Relaxed structures: CrIr on amorphous HfSiO4

The learned potential PET-MAD made the oxide and the electrode by melting and quenching. DFT then relaxed the atoms toward forces of 0.1 eV/Å.

A periodic stack of oxide and electrode (Cr47Hf19Ir46O76Si19), relaxed in r2SCAN:
207
Lattice="10.5 0 0 0 10.5 0 0 0 27.3091" pbc="T T T"
O 5.884 2.641 0.06
O 1.498 5.908 0.13
Hf 8.366 6.167 0.056
Hf 3.521 6.358 0.119
O 1.896 9.238 0.363
O 10.294 2.637 0.506
O 4.521 8.015 0.666
O 9.438 10.365 0.742
O 6.876 5.017 1.008
Si 5.848 3.783 1.178
O 4.271 4.319 1.294
O 7.733 7.522 1.619
O 9.382 5.605 1.784
Hf 7.785 9.46 1.799
Hf 10.051 1.388 1.967
Si 1.847 9.278 1.963
Hf 0.787 5.871 2.109
O 2.981 6.198 2.257
Si 4.783 8.44 2.267
O 1.331 0.292 2.448
O 1.746 4.032 2.395
O 5.916 9.582 2.381
O 8.119 1.556 2.522
Si 3.239 4.606 2.542
O 0.839 8.024 2.478
O 3.308 9.05 2.61
O 6.164 3.274 2.678
O 5.375 7.059 3.014
Hf 7.392 5.981 3.207
O 9.131 9.563 3.298
Si 7.394 2.619 3.535
O 0.048 2.185 3.808
O 8.392 3.919 3.879
O 3.922 4.339 3.981
O 0.37 5.843 4.142
Hf 10.137 8.171 4.221
O 8.511 7.102 4.252
Hf 1.777 1.134 4.413
O 3.681 1.2 4.712
O 1.29 9.603 4.714
O 6.742 1.913 4.822
Hf 10.328 4.027 4.83
O 6.368 5.636 4.91
O 4.233 8.456 4.883
Hf 4.646 6.498 4.993
O 1.796 3.251 5.231
Si 3.197 4.032 5.502
O 3.059 5.574 5.915
Hf 5.221 1.538 6.015
O 10.329 8.611 6.328
O 1.183 0.766 6.4
O 4.267 3.24 6.396
Si 4.089 8.854 6.431
Si 1.175 9.594 6.379
O 4.893 10.182 6.813
O 2.532 8.921 6.922
O 4.719 7.415 6.986
Ir 9.428 4.056 7.41
Ir 7.176 5.297 7.88
Cr 1.041 1.523 8.111
Cr 9.806 8.332 8.111
Ir 1.244 5.256 8.402
Ir 6.755 1.396 8.535
Ir 7.38 7.954 8.71
Ir 9.305 1.574 8.78
Cr 9.436 6.175 8.777
Cr 5.107 7.075 8.764
Cr 7.623 3.43 9.2
Cr 4.95 4.478 9.309
Ir 5.22 9.827 9.342
Cr 0.038 9.92 9.409
Ir 2.64 0.759 9.451
Cr 0.02 3.56 9.543
Cr 8.259 10.04 9.532
Ir 1.281 7.791 9.611
Cr 2.22 3.167 9.728
Cr 3.165 5.677 9.799
Ir 4.744 1.978 10.03
Cr 7.084 6.007 10.152
Ir 3.752 7.886 10.586
Cr 0.548 5.864 10.742
Ir 8.943 7.708 10.841
Cr 0.57 1.483 10.968
Cr 6.252 8.403 10.978
Ir 6.857 0.579 11.211
Cr 8.958 2.31 11.236
Ir 8.94 4.887 11.2
Ir 6.444 3.656 11.317
Cr 5.272 5.954 11.313
Ir 1.853 9.812 11.352
Ir 3.758 3.889 11.629
Ir 1.045 3.757 11.944
Ir 9.38 10.189 11.872
Cr 0.703 7.804 12.04
Ir 4.518 10.146 12.01
Ir 2.515 6.181 12.435
Ir 2.517 1.651 12.643
Cr 5.105 2.022 12.626
Cr 7.475 6.491 12.829
Cr 4.915 7.547 12.903
Ir 6.913 9.179 13.217
Cr 7.7 1.381 13.295
Ir 8.288 3.667 13.356
Cr 10.23 5.582 13.368
Ir 2.766 8.596 13.437
Cr 10.305 2.043 13.528
Ir 5.557 4.871 13.592
Ir 9.366 8.045 13.551
Cr 0.803 10.443 13.577
Cr 3.863 3.272 14.269
Ir 1.764 4.543 14.393
Cr 8.889 10.488 14.425
Ir 4.182 0.717 14.527
Cr 1.156 7.154 14.607
Cr 6.278 6.914 14.773
Ir 3.681 6.387 14.936
Cr 1.98 1.907 15.04
Cr 6.141 2.686 15.014
Ir 4.838 8.812 15.247
Cr 6.567 0.32 15.325
Cr 10.082 3.991 15.428
Ir 7.56 4.948 15.377
Cr 7.703 8.469 15.59
Ir 2.075 9.731 15.609
Cr 8.389 2.34 15.818
Cr 10.091 9.137 15.776
Cr 0.116 1.052 15.875
Ir 9.62 6.525 15.924
Cr 1.588 5.986 16.487
Ir 4.194 2.568 16.674
Ir 1.698 3.542 16.85
Cr 8.535 0.004 17.06
Cr 6.337 3.814 17.13
Ir 3.912 5.038 17.115
Cr 6.195 1.195 17.231
Cr 3.699 7.787 17.23
Cr 6.372 8.816 17.299
Ir 4.219 10.378 17.256
Ir 7.196 6.53 17.374
Ir 0.884 8.048 17.397
Ir 8.838 4.378 17.53
Ir 1.894 1.08 17.587
Cr 10.198 2.235 17.665
Cr 8.936 8.434 17.913
Cr 5.107 6.485 18.383
Cr 10.336 0.021 18.467
Ir 8.019 2.05 18.483
Ir 2.413 9.358 18.75
Ir 7.186 10.153 19.067
Ir 4.849 8.872 19.231
O 9.104 7.934 19.953
Hf 7.464 6.708 20.203
O 5.377 6.417 20.315
O 0.106 10.064 20.38
O 8.216 4.964 20.601
O 2.1 2.308 21.057
Si 9.84 8.817 21.109
Hf 0.417 1.402 21.255
O 4.628 1.319 21.374
O 4.162 3.941 21.44
O 9.62 2.815 21.464
Si 3.564 2.47 21.674
Si 9.219 4.361 21.721
O 0.068 5.252 21.693
Hf 4.249 5.82 21.865
O 2.433 6.433 21.857
O 0.323 7.894 21.958
O 7.418 7.442 22.095
O 8.823 9.58 22.138
Si 0.911 6.444 22.38
O 6.223 9.758 22.66
Si 7.532 8.859 22.84
O 0.76 0.499 22.982
O 7.02 2.243 22.958
Hf 5.54 1.012 23.142
O 8.477 4.45 23.165
O 3.483 2.198 23.36
O 5.225 6.318 23.512
Si 7.548 3.387 23.977
O 0.815 6.262 23.973
O 3.591 4.591 24.152
O 7.815 8.899 24.51
Si 0.97 10.464 24.49
Si 2.945 3.159 24.605
O 6.258 4.147 24.604
Si 5.048 5.215 24.678
O 1.355 3.24 24.794
O 0.359 8.957 24.892
O 2.515 10.427 24.942
O 5.555 1.216 25.115
O 8.45 2.774 25.169
O 5.194 8.855 25.386
O 10.435 0.807 25.492
Si 6.688 8.483 25.737
Hf 0.757 6.945 25.777
Hf 10.202 3.174 25.935
O 2.743 7.465 25.911
O 3.621 2.724 26.001
O 7.053 6.966 26.083
O 9.755 5.16 26.198
O 4.787 5.531 26.221
Hf 9.336 9.667 26.188
Hf 3.506 9.425 26.354
Si 4.855 1.746 26.46
O 9.677 7.764 26.818
O 7.375 9.466 26.893
O 4.266 0.508 27.293

A periodic stack of oxide and electrode (Cr47Hf19Ir46O76Si19), relaxed in r2SCAN:
207
Lattice="10.5 0 0 0 10.5 0 0 0 26.5321" pbc="T T T"
O 3.635 5.406 0.024
O 5.547 3.356 0.06
O 7.436 5.107 0.062
Si 7.172 3.508 0.188
Si 3.986 3.817 0.182
Si 6.631 6.526 0.181
Si 3.094 9.684 0.295
O 3.476 8.108 0.36
O 7.595 7.692 0.712
O 6.894 0.003 0.846
O 0.294 5.821 0.793
Si 0.027 10.051 0.934
Si 3.87 6.659 1.049
O 4.152 0.113 1.121
O 1.698 10.015 1.15
O 5.463 6.529 1.343
O 7.882 3.033 1.558
O 10.31 0.955 1.707
O 3.543 3.41 1.698
O 9.802 8.879 1.724
Si 5.599 0.216 1.866
O 0.724 3.103 2.137
Hf 7.882 8.948 2.188
O 2.997 6.419 2.372
Hf 0.783 5.059 2.542
Hf 1.597 1.136 2.834
O 5.676 1.478 2.83
Hf 9.285 2.455 2.783
O 5.816 9.383 2.804
O 8.438 0.34 3.289
Si 3.559 3.514 3.305
O 9.663 4.364 3.716
O 3.193 1.99 3.819
O 2.4 4.516 3.814
O 0.77 6.626 3.85
O 7.502 7.867 3.87
O 1.528 10.078 3.925
O 4.928 3.804 4.09
O 0.305 1.801 4.276
O 3.587 8.406 4.275
Hf 3.134 6.463 4.49
O 8.179 2.424 4.703
O 5.144 6.594 4.747
Si 8.151 0.748 4.83
Hf 5.202 1.687 4.797
Hf 5.525 8.77 4.781
O 6.682 0.23 5.205
Si 7.895 7.262 5.348
Si 0.304 6.908 5.359
O 4.274 10.493 5.38
O 7.661 5.641 5.522
O 9.44 7.726 5.53
Hf 2.505 9.574 5.56
Hf 9.11 4.151 5.714
Si 0.13 1.358 5.844
O 1.698 7.612 5.848
O 9.339 0.352 5.867
Hf 5.434 4.928 6.027
O 3.449 5.284 6.225
O 0.112 5.513 6.161
O 6.86 8.124 6.234
O 5.731 2.893 6.294
O 1.494 0.697 6.39
O 10.277 2.75 6.577
Ir 2.324 8.054 7.991
Cr 3.089 5.391 8.15
Cr 0.691 5.678 8.131
Cr 2.074 0.408 8.224
Ir 5.856 8.222 8.159
Ir 6.047 2.848 8.526
Ir 5.998 5.542 8.494
Ir 9.751 3.601 8.581
Ir 10.322 7.9 9.097
Cr 3.878 9.468 9.156
Ir 5.815 0.386 9.337
Ir 7.963 9.373 9.294
Ir 8.063 6.614 9.402
Cr 4.156 6.859 9.396
Ir 0.566 1.515 9.463
Cr 3.292 1.815 9.477
Cr 7.697 4.058 9.734
Ir 8.281 1.524 9.841
Cr 4.485 4.193 9.831
Ir 1.951 3.995 9.88
Cr 10.198 5.564 10.012
Cr 1.755 9.463 9.998
Cr 1.967 6.616 10.127
Ir 5.699 8.654 10.819
Cr 5.731 2.296 10.859
Ir 9.915 10.182 10.965
Ir 9.932 3.231 11.244
Cr 5.826 6.326 11.163
Cr 8.474 8.113 11.236
Ir 3.966 0.24 11.314
Cr 1.618 1.299 11.545
Cr 3.456 5.42 11.518
Cr 7.347 10.452 11.544
Cr 3.287 8.254 11.639
Ir 0.395 7.833 11.667
Ir 8.04 5.444 11.792
Ir 3.501 2.884 11.885
Ir 0.953 5.147 12.237
Ir 7.652 2.571 12.267
Cr 1.607 9.764 12.606
Cr 9.765 1.177 12.846
Ir 5.637 4.392 12.751
Cr 5.557 1.425 13.149
Ir 7.043 7.971 13.101
Cr 2.161 7.043 13.232
Cr 5.248 9.643 13.231
Cr 9.586 6.711 13.442
Ir 4.663 6.78 13.363
Cr 9.515 9.271 13.41
Ir 1.049 2.745 13.463
Ir 3.178 1.019 13.773
Ir 9.258 4.286 13.787
Ir 3.132 4.652 13.935
Ir 7.726 0.436 14.108
Cr 7.317 5.814 14.336
Ir 3.285 8.995 14.624
Ir 0.752 0.281 14.833
Ir 6.961 3.107 14.794
Cr 0.917 5.127 14.949
Ir 0.696 8.088 14.914
Cr 4.488 2.85 15.076
Cr 8.237 8.298 15.155
Cr 5.263 5.106 15.271
Ir 9.469 2.125 15.442
Cr 3.021 6.72 15.532
Cr 5.46 7.828 15.524
Ir 5.194 0.182 15.554
Cr 2.071 2.499 15.649
Cr 9.607 6.204 15.782
Cr 9.207 10.154 16.11
Cr 2.833 0.543 16.237
Cr 8.436 4.3 16.346
Ir 7.37 1.214 16.715
Ir 3.079 4.504 16.747
Ir 7.116 6.399 16.754
Ir 0.44 3.825 17.034
Cr 4.157 8.762 17.04
Ir 1.179 6.505 17.08
Ir 6.83 9.088 17.107
Cr 4.339 2.195 17.243
Cr 6.015 4.143 17.181
Cr 1.296 9.054 17.205
Cr 0.46 1.223 17.277
Cr 4.633 6.375 17.405
Ir 9.29 8.108 17.38
Cr 8.578 2.945 17.823
Cr 5.36 0.21 18.077
Cr 2.323 2.543 18.298
Ir 2.878 0.018 18.477
Cr 10.418 10.137 18.497
Ir 2.816 7.845 18.655
Ir 6.242 2.21 18.926
Ir 4.332 4.113 18.929
O 9.051 3.785 19.618
Hf 0.061 2.4 19.805
O 9.486 6.572 19.998
O 10.386 0.382 20.287
O 2.016 2.455 20.303
Si 8.706 5.16 20.395
O 7.125 5.306 20.596
O 4.158 3.682 21.056
O 7.973 0.092 21.183
O 6.448 2.308 21.188
Si 9.47 0.501 21.629
Si 2.929 2.78 21.64
Si 10.07 6.709 21.553
Hf 5.98 4.306 21.817
O 1.137 6.946 21.789
Si 6.776 0.889 21.935
O 9.578 2.146 21.876
O 9.553 5.134 21.861
O 5.533 10.405 22.129
O 9.211 7.783 22.392
O 1.99 3.728 22.541
O 3.378 1.542 22.588
O 10.028 10.218 22.876
O 6.749 7.401 22.987
O 2.202 9.468 22.983
O 4.925 5.539 23.056
O 7.343 4.058 23.214
O 7.493 1.301 23.397
Hf 2.167 7.442 23.401
Hf 4.046 10.3 23.42
Si 8.168 7.839 23.646
O 4.197 7.995 23.627
Hf 8.837 3.013 23.703
Si 5.428 6.898 23.762
O 0.567 1.819 24.331
Hf 0.802 10.291 24.333
Hf 1.561 3.564 24.413
O 7.894 9.245 24.405
O 1.719 5.707 24.464
O 10.113 4.276 24.728
O 8.73 6.802 24.747
O 0.809 8.061 24.727
O 5.361 0.192 24.9
Hf 7.203 0.35 25.243
O 5.831 6.803 25.333
O 2.766 10.217 25.343
Hf 10.479 6.228 25.437
O 7.843 2.503 25.576
O 3.052 3.085 25.639
O 10.075 10.213 25.952

A periodic stack of oxide and electrode (Cr47Hf19Ir46O76Si19), relaxed in r2SCAN:
207
Lattice="10.5 0 0 0 10.5 0 0 0 26.7338" pbc="T T T"
O 6.296 1.203 0.077
Si 1.805 7.267 0.126
O 8.922 8.117 0.089
O 9.2 0.469 0.225
O 5.048 6.987 0.27
O 4.083 10.45 0.273
Hf 6.25 3.245 0.493
O 6.317 9.192 0.672
O 1.719 8.664 0.918
Si 5.525 0.075 0.979
O 4.426 4.336 0.973
O 9.149 5.974 1.345
O 2.412 6.281 1.287
Hf 2.32 0.219 1.427
Si 5.663 7.902 1.444
O 0.473 3.819 1.48
Hf 2.412 3.872 1.73
Si 9.419 0.646 1.838
O 2.941 2.01 1.779
O 0.514 0.563 2.06
O 6.929 4.129 2.222
Hf 9.233 4.007 2.269
O 6.87 7.285 2.271
O 4.395 8.386 2.324
O 8.847 2.052 2.378
O 5.599 0.44 2.531
Hf 8.712 7.895 2.471
O 8.703 9.834 2.457
Hf 2.412 7.724 2.873
O 0.399 7.822 3.302
O 2.622 9.723 3.393
O 5.023 5.678 3.492
O 2.39 4.081 3.68
Si 6.167 4.517 3.688
O 9.777 4.768 3.989
Hf 4.83 9.962 4.076
O 5.552 3.116 4.201
O 8.685 7.943 4.445
O 3.008 6.903 4.5
O 3.701 1.018 4.67
O 7.215 5.108 4.739
Si 4.613 6.671 4.767
Si 10.243 8.045 4.827
O 5.242 8.165 4.79
O 1.136 2.048 4.879
Si 1.952 3.439 5.097
Hf 1.898 0.315 5.237
Si 10.158 5.176 5.505
O 0.316 9.404 5.502
O 0.12 6.753 5.72
O 5.779 0.229 5.773
Hf 5.086 2.178 5.877
O 0.971 4.383 5.957
O 3.248 3.188 6.095
O 5.034 5.953 6.124
O 9.001 5.124 6.646
Hf 6.867 5.393 6.738
O 6.3 3.503 6.93
Cr 4.96 10.02 7.354
Cr 0.281 9.642 7.558
Ir 2.603 0.067 7.752
Cr 3.02 2.397 7.826
Cr 9.508 6.626 7.837
Ir 3.387 7.842 7.95
Cr 1.178 8.223 8.611
Cr 5.722 3.532 8.751
Ir 4.946 1.271 8.909
Ir 1.026 2.35 8.944
Cr 7.689 7.262 8.933
Ir 5.752 8.528 8.904
Ir 4.864 6 9.166
Ir 9.328 8.849 9.345
Cr 9.394 1.138 9.561
Ir 9.319 3.645 9.581
Ir 7.294 0.063 9.673
Ir 3.373 3.719 9.686
Cr 10.14 6.302 9.776
Cr 2.241 6.042 9.881
Ir 1.054 0.001 10.038
Cr 6.99 2.491 10.099
Ir 7.465 5.269 10.085
Cr 3.502 8.404 10.224
Cr 0.945 4.285 10.488
Cr 2.202 1.891 11.11
Ir 0.958 8.106 11.127
Cr 5.637 7.144 11.245
Ir 5.29 4.533 11.33
Ir 5.443 9.613 11.292
Cr 9.17 9.957 11.432
Ir 4.68 1.803 11.533
Cr 8.758 7.266 11.48
Cr 9.366 2.021 11.568
Cr 9.301 4.673 11.946
Cr 3.024 7.194 11.918
Ir 2.975 9.996 11.995
Ir 2.857 4.759 12.143
Cr 7.17 0.715 12.203
Ir 7.185 3.186 12.432
Cr 7.033 5.925 12.53
Cr 0.478 6.018 12.463
Ir 0.601 0.537 12.722
Ir 0.809 3.221 12.762
Ir 7.324 8.629 12.939
Ir 10.028 8.69 13.348
Cr 4.883 3.34 13.544
Cr 4.962 0.325 13.569
Ir 2.981 1.711 13.615
Cr 4.834 5.701 13.585
Ir 4.636 8.325 13.585
Cr 8.763 0.411 13.709
Ir 8.941 6.38 13.945
Cr 2.027 8.9 14.015
Ir 9.095 3.095 14.232
Ir 2.538 6.482 14.31
Cr 2.831 3.934 14.6
Ir 6.794 1.824 14.657
Ir 6.857 4.551 14.74
Ir 0.486 4.893 14.898
Ir 0.77 1.905 15.129
Ir 6.339 7.097 15.213
Ir 8.469 9 15.445
Cr 0.499 9.983 15.354
Cr 0.312 7.359 15.49
Ir 5.859 9.851 15.6
Ir 3.06 0.159 15.78
Cr 4.485 2.221 15.817
Cr 4.524 4.976 15.801
Cr 3.916 8.023 15.957
Cr 8.98 1.113 16.15
Cr 8.908 5.49 16.237
Cr 2.493 2.955 16.549
Cr 7.88 3.304 16.623
Cr 1.929 6.05 16.669
Cr 10.101 3.403 16.845
Ir 1.86 8.711 17.024
Ir 6.328 1.564 17.266
Cr 6.353 5.131 17.322
Cr 9.898 8.977 17.399
Ir 0.666 0.687 17.478
Ir 7.867 7.302 17.527
Cr 5.516 8.107 17.602
Ir 7.567 9.872 17.708
Ir 4.066 6.173 17.83
Cr 4.63 9.954 17.788
Cr 4.923 3.536 17.915
Ir 10.498 6.703 17.918
Cr 8.95 1.294 18.264
Ir 2.098 4.374 18.298
Cr 8.598 5.161 18.384
Ir 7.428 3.248 19.08
Ir 10.265 3.574 19.051
O 4.256 0.179 19.649
O 4.331 2.975 19.747
Si 3.501 1.589 19.91
O 1.897 1.52 19.974
O 3.046 8.626 20.655
O 7.446 2.307 20.991
O 4.185 6.315 21.307
O 1.533 6.402 21.256
Hf 5.621 2.966 21.387
Si 2.863 7.276 21.432
O 3.812 1.578 21.62
O 1.406 3.797 21.848
Hf 3.948 9.979 21.786
Hf 1.405 1.803 21.912
O 6.513 5.002 22.173
O 5.618 9.042 22.213
O 10.073 1.571 22.304
Si 1.078 5.272 22.328
O 8.095 9.92 22.399
Si 5.037 5.603 22.476
Hf 8.174 1.37 22.562
O 1.926 10.357 22.566
O 4.342 4.107 22.741
O 10.053 5.534 22.735
O 6.048 1.584 23.024
Si 7.014 8.879 23.01
O 7.577 7.382 23.127
O 2.784 7.839 23.068
Hf 8.254 5.53 23.442
O 2.125 5.478 23.669
O 4.769 6.509 23.793
O 8.276 3.465 23.857
O 2.031 2.218 23.98
O 3.975 10.299 24.054
Si 3.172 6.666 24.27
Hf 1.954 9.656 24.396
Hf 3.397 3.627 24.51
O 6.841 9.48 24.584
O 8.151 1.179 24.731
O 10.494 9.416 24.658
Hf 5.548 0.736 24.753
Si 8.721 2.663 25.21
O 4.817 2.576 25.298
O 10.315 2.55 25.332
O 8.685 5.883 25.323
O 2.612 7.738 25.444
Si 1.326 2.122 25.5
O 3.544 5.466 25.549
Hf 8.787 9.734 25.565
O 1.676 0.61 25.984
O 6.125 4.812 25.97
O 2.192 3.293 26.192
O 0.49 6.595 26.249
O 8.149 3.244 26.598
Si 4.815 5.481 26.606
Si 9.394 6.563 26.575

A periodic stack of oxide and electrode (Cr47Hf19Ir46O76Si19), relaxed in r2SCAN:
207
Lattice="10.5 0 0 0 10.5 0 0 0 26.8328" pbc="T T T"
O 8.97 3.476 0.036
O 3.524 9.895 0.008
Si 8.43 8.967 0.111
O 8.094 0.062 0.37
O 1.538 2.946 0.399
O 5.179 7.611 0.512
Hf 7.22 4.147 0.665
O 0.901 0.215 0.951
O 3.852 1.741 1.117
Hf 10.382 4.272 1.073
O 2.236 7.846 1.071
O 8.258 8.036 1.397
Si 7.223 0.63 1.613
O 6.752 2.202 1.605
Hf 4.407 8.933 1.76
O 5.849 10.305 1.824
Hf 1.821 1.619 1.944
O 5.366 4.425 1.943
O 8.508 5.001 1.944
O 0.328 6.17 2.141
Si 1.664 7.083 2.412
O 0.082 2.693 2.502
O 2.985 10.11 2.717
Hf 4.942 2.583 2.813
O 8.212 0.478 2.922
Hf 8.75 6.761 2.909
O 2.973 6.318 2.998
O 2.973 2.801 3.28
O 1.044 8.378 3.285
O 5.074 8.057 3.424
Hf 4.921 5.837 3.503
O 6.877 6.402 3.696
Si 1.926 9.64 3.875
O 1.278 0.698 4.025
O 8.295 8.497 4.079
Hf 9.84 2.064 4.3
Si 8.229 10.086 4.304
O 5.591 3.93 4.361
O 4.732 1.462 4.562
O 9.449 5.95 4.614
O 8.014 2.776 4.657
O 6.768 10.114 5.039
O 9.402 0.292 5.115
Hf 6.37 7.98 5.088
Hf 2.756 2.054 5.224
O 0.749 3.062 5.25
O 2.597 9.108 5.216
Si 6.772 3.506 5.423
O 4.821 6.547 5.479
O 1.864 6.329 5.804
O 7.367 4.856 6.037
Si 8.654 5.825 5.987
O 3.13 3.766 6.067
Hf 5.494 0.571 6.413
Hf 3.18 7.619 6.416
Hf 1.249 4.641 6.499
O 7.99 7.246 6.491
O 5.088 8.936 6.501
O 3.467 0.742 6.636
O 6.154 2.58 6.64
O 9.787 5.205 6.991
Ir 9.813 8.455 7.913
Ir 3.312 4.191 8.118
Ir 9.07 1.967 8.207
Ir 5.123 6.082 8.158
Ir 7.895 10.192 8.228
Cr 2.927 0.234 8.334
Cr 5.676 8.604 8.319
Cr 7.45 7.462 8.448
Ir 1.285 2.099 8.458
Cr 5.651 3.033 8.613
Cr 9.273 4.3 8.589
Cr 10.422 0.052 8.79
Ir 1.782 8.605 8.756
Ir 5.596 0.565 9.253
Ir 7.167 4.801 9.254
Cr 2.903 6.48 9.443
Ir 0.351 6.321 9.558
Ir 3.522 2.127 9.729
Ir 3.997 8.964 10.04
Ir 1.609 4.107 10.114
Cr 7.368 9.263 10.243
Cr 7.77 2.351 10.289
Cr 10.262 2.516 10.279
Ir 4.543 4.712 10.335
Cr 5.81 6.941 10.356
Ir 10.138 8.613 10.551
Cr 9.457 4.514 10.836
Ir 8.281 6.81 10.76
Ir 1.772 0.098 10.858
Ir 9.372 0.475 11.161
Cr 5.574 2.602 11.21
Cr 1.901 7.814 11.184
Cr 4.356 0.543 11.605
Ir 7.088 4.472 11.809
Cr 2.951 3.017 11.978
Cr 4.278 6.9 11.968
Ir 5.733 8.921 12.035
Ir 6.933 0.759 12.074
Cr 10.438 6.613 12.243
Ir 2.255 5.539 12.323
Cr 8.484 8.683 12.435
Cr 0.39 3.831 12.483
Cr 3.17 9.077 12.492
Cr 8.619 2.617 12.594
Cr 0.486 1.634 12.666
Cr 0.643 9.36 12.857
Ir 4.655 4.496 13.042
Ir 6.773 6.769 13.066
Ir 2.646 0.835 13.37
Cr 8.858 5.129 13.482
Ir 5.05 1.958 13.641
Ir 9.098 0.238 13.843
Cr 1.765 7.652 13.859
Cr 2.149 3.336 14.134
Cr 9.402 7.512 14.078
Ir 4.512 7.95 14.255
Ir 6.96 3.769 14.444
Ir 6.973 9.129 14.499
Ir 0.58 5.263 14.645
Cr 3.131 5.776 14.599
Cr 7.166 1.364 14.723
Cr 9.618 2.791 14.718
Cr 4.819 10.347 14.905
Cr 0.727 0.941 15.048
Cr 5.41 5.818 15.149
Cr 2.689 9.527 15.2
Ir 0.209 8.995 15.435
Ir 7.718 6.349 15.5
Cr 4.639 3.724 15.554
Ir 3.064 1.756 15.886
Cr 9.117 4.453 16.229
Ir 1.984 7.111 16.331
Cr 9.19 0.353 16.363
Ir 2.342 4.295 16.539
Cr 8.336 8.555 16.457
Ir 6.724 0.067 16.725
Cr 0.626 2.426 16.703
Ir 10.043 6.746 16.729
Cr 5.681 8.193 16.653
Ir 7.904 2.499 16.849
Cr 4.099 5.942 17.006
Cr 4.312 10.335 17.072
Ir 6.42 4.673 17.191
Ir 5.326 2.222 17.313
Ir 1.808 10.318 17.262
Cr 0.332 4.645 17.645
Ir 3.64 8.224 17.926
Ir 9.998 9.322 18.018
Cr 7.921 6.725 18.188
Ir 9.819 1.449 18.283
Cr 4.194 4.081 18.298
Cr 7.261 8.707 18.405
Ir 5.577 6.679 18.71
O 0.461 4.526 19.662
O 8.684 6.108 19.926
O 3.22 3.636 20.067
O 8.587 3.475 20.328
O 7.293 9.29 20.309
Si 9.488 4.798 20.426
Si 1.857 4.346 20.641
O 5.238 0.427 20.958
O 6.018 3.22 21.038
Hf 7.403 7.403 21.03
O 7.777 1.236 21.188
O 2.067 5.841 21.201
Si 6.77 10.477 21.291
Si 7.552 2.818 21.381
Hf 4.466 2.176 21.462
O 1.306 3.369 21.808
O 9.816 4.993 21.965
O 5.825 6.907 22.09
O 2.192 8.287 22.24
O 8.818 7.336 22.445
O 2.425 1.232 22.535
Si 2.09 6.715 22.576
O 6.981 9.799 22.75
O 7.829 3.275 22.918
O 3.615 3.345 23.029
Si 2.07 2.755 23.092
Si 9.638 6.117 23.109
O 5.435 1.56 23.339
O 3.479 6.261 23.327
Hf 2.618 9.867 23.313
Si 5.098 6.322 23.405
O 0.712 6.454 23.467
O 5.821 4.828 23.633
O 4.394 9.498 24
Si 7.378 4.312 24.086
O 8.583 5.407 24.195
Hf 6.028 10.319 24.382
O 1.348 3.178 24.46
O 5.489 7.137 24.729
Hf 4.784 2.966 24.759
O 1.521 9.626 24.795
O 3.311 1.571 25.278
O 6.774 3.488 25.381
O 3.484 4.158 25.711
Si 1.891 3.87 25.892
O 7.165 8.611 25.86
O 5.576 1.079 25.989
Si 6.198 7.237 26.179
O 0.906 5.076 26.326
O 9.89 8.745 26.337
O 6.98 5.896 26.542
Si 4.027 0.891 26.557
Hf 1.292 9.201 26.699
